Relaxed surfaces of CsTiGaO4 (Pna21)

Miller indices refer to the conventional cell with roughly a = 9.2 Å, b = 10.0 Å, c = 5.8 Å. A slab's termination, or an adsorbate's site, needn't be the most stable one. Unless it was free, the lattice is the bulk crystal's, which may come from another functional.

A (100) slab (8 Cs, 8 Ga, 32 O and 8 Ti atoms), relaxed in r2SCAN:
56
Lattice="5.7525 0 0 0 9.9054 0 0 0 34.821" pbc="T T F"
Cs 1.663 2.048 8.414
O 0.244 4.808 8.711
O 4.76 2.317 9.894
Ga 4.751 4.151 9.972
Ti 1.359 5.466 10.022
O 2.979 4.587 10.076
O 1.627 7.228 10.196
O 2.712 0.243 10.473
O 5.593 9.507 10.623
Ti 4.366 0.855 10.936
Ga 1.506 8.866 10.981
O 0.177 4.843 11.297
O 4.409 1.309 12.681
Cs 4.422 6.976 12.736
O 1.705 8.616 12.796
Cs 1.517 2.835 12.988
Ga 4.411 0.924 14.477
Ti 1.563 9.012 14.535
O 2.958 4.726 14.871
O 0.059 5.296 14.901
O 5.602 9.502 14.921
O 2.715 0.447 14.997
O 4.931 2.467 15.315
O 2.018 7.539 15.484
Ti 4.535 4.213 15.623
Ga 1.656 5.756 15.659
O 4.434 4.51 17.374
O 1.558 5.395 17.447
Cs 4.51 7.831 17.357
Cs 1.634 2.074 17.464
Ga 4.532 4.15 19.162
Ti 1.658 5.692 19.199
O 4.895 2.367 19.337
O 2.055 7.438 19.506
O 5.592 9.459 19.824
O 2.726 0.403 19.9
O 2.935 4.61 19.92
O 0.082 5.179 19.95
Ti 4.44 0.893 20.286
Ga 1.535 8.982 20.344
Cs 4.393 7.07 21.833
O 4.582 1.289 22.025
Cs 1.546 2.929 22.085
O 1.533 8.596 22.14
O 3.053 5.063 23.524
Ga 4.383 1.039 23.84
Ti 1.49 9.051 23.885
O 2.716 0.398 24.198
O 5.589 9.662 24.349
O 4.503 2.677 24.625
O 0.102 5.318 24.745
Ti 4.235 4.439 24.799
Ga 1.875 5.754 24.849
O 1.884 7.589 24.927
O 3.121 5.097 26.11
Cs 4.54 7.857 26.407

A (100) slab (8 Cs, 8 Ga, 32 O and 8 Ti atoms), relaxed in r2SCAN with the first 28 atoms held:
56
Lattice="5.7525 0 0 0 9.9054 0 0 0 33.0922" pbc="T T F"
Ga 4.419 4.127 12.809
Ti 1.545 5.747 12.828
O 2.775 0.364 13.172
O 5.631 9.482 13.193
O 4.941 2.439 13.271
O 2.065 7.392 13.376
O 2.755 4.529 13.454
O 5.651 5.317 13.474
Ti 4.421 0.795 13.819
Ga 1.542 9.08 13.838
O 4.395 0.76 15.6
Cs 1.439 2.834 15.649
Cs 4.316 7.072 15.616
O 1.518 9.145 15.665
Ga 4.419 0.826 17.427
Ti 1.545 9.111 17.447
O 2.775 4.588 17.791
O 5.631 5.376 17.811
O 4.941 2.514 17.89
O 2.065 7.467 17.994
O 2.755 0.423 18.073
O 5.651 9.541 18.093
Ti 4.421 4.158 18.437
Ga 1.542 5.779 18.457
O 4.395 4.193 20.219
Cs 4.316 7.787 20.234
Cs 1.439 2.119 20.268
O 1.518 5.713 20.284
Ti 1.558 9.03 8.35
Ga 4.439 0.848 8.636
O 5.015 2.485 8.638
O 2.703 4.474 8.66
O 5.528 5.455 8.674
O 2.043 7.401 8.685
O 5.601 9.414 8.807
O 2.749 0.373 8.905
Ti 4.387 4.163 9.188
Ga 1.487 5.697 9.213
O 4.396 4.129 10.97
O 1.524 5.758 11.039
Cs 4.353 7.61 11.133
Cs 1.499 2.263 11.198
Ga 4.426 4.138 22.073
Ti 1.551 5.705 22.078
O 2.835 0.304 22.186
O 5.713 9.438 22.365
O 5.05 2.469 22.454
O 2.178 7.319 22.572
O 2.706 4.402 22.657
O 5.609 5.403 22.695
Ti 4.46 0.787 22.909
Ga 1.647 9.038 22.996
O 4.298 0.76 24.642
Cs 1.547 2.186 24.813
O 1.662 9.131 24.815
Cs 4.536 7.728 24.89

A (100) slab (8 Cs, 8 Ga, 32 O and 8 Ti atoms), relaxed in r2SCAN with the first 28 atoms held:
56
Lattice="5.7525 0 0 0 9.9054 0 0 0 33.0922" pbc="T T F"
Ga 4.419 4.127 12.809
Ti 1.545 5.747 12.828
O 2.775 0.364 13.172
O 5.631 9.482 13.193
O 4.941 2.439 13.271
O 2.065 7.392 13.376
O 2.755 4.529 13.454
O 5.651 5.317 13.474
Ti 4.421 0.795 13.819
Ga 1.542 9.08 13.838
O 4.395 0.76 15.6
Cs 1.439 2.834 15.649
Cs 4.316 7.072 15.616
O 1.518 9.145 15.665
Ga 4.419 0.826 17.427
Ti 1.545 9.111 17.447
O 2.775 4.588 17.791
O 5.631 5.376 17.811
O 4.941 2.514 17.89
O 2.065 7.467 17.994
O 2.755 0.423 18.073
O 5.651 9.541 18.093
Ti 4.421 4.158 18.437
Ga 1.542 5.779 18.457
O 4.395 4.193 20.219
Cs 4.316 7.787 20.234
Cs 1.439 2.119 20.268
O 1.518 5.713 20.284
Ti 1.523 9.024 8.342
Ga 4.414 0.858 8.615
O 5.017 2.484 8.647
O 2.705 4.477 8.659
O 5.53 5.455 8.673
O 2.041 7.405 8.695
O 5.545 9.398 8.747
O 2.707 0.416 8.796
Ti 4.389 4.165 9.188
Ga 1.49 5.7 9.212
O 4.395 4.131 10.971
O 1.523 5.755 11.04
Cs 4.354 7.604 11.131
Cs 1.499 2.269 11.192
Ga 4.424 4.147 22.073
Ti 1.549 5.709 22.077
O 2.81 0.333 22.267
O 5.057 2.479 22.434
O 5.698 9.442 22.377
O 2.183 7.33 22.549
O 2.705 4.411 22.66
O 5.603 5.42 22.69
Ti 4.465 0.811 22.934
Ga 1.625 9.029 23.014
O 4.375 0.823 24.664
O 1.619 9.012 24.836
Cs 1.554 2.127 24.85
Cs 4.502 7.721 24.885
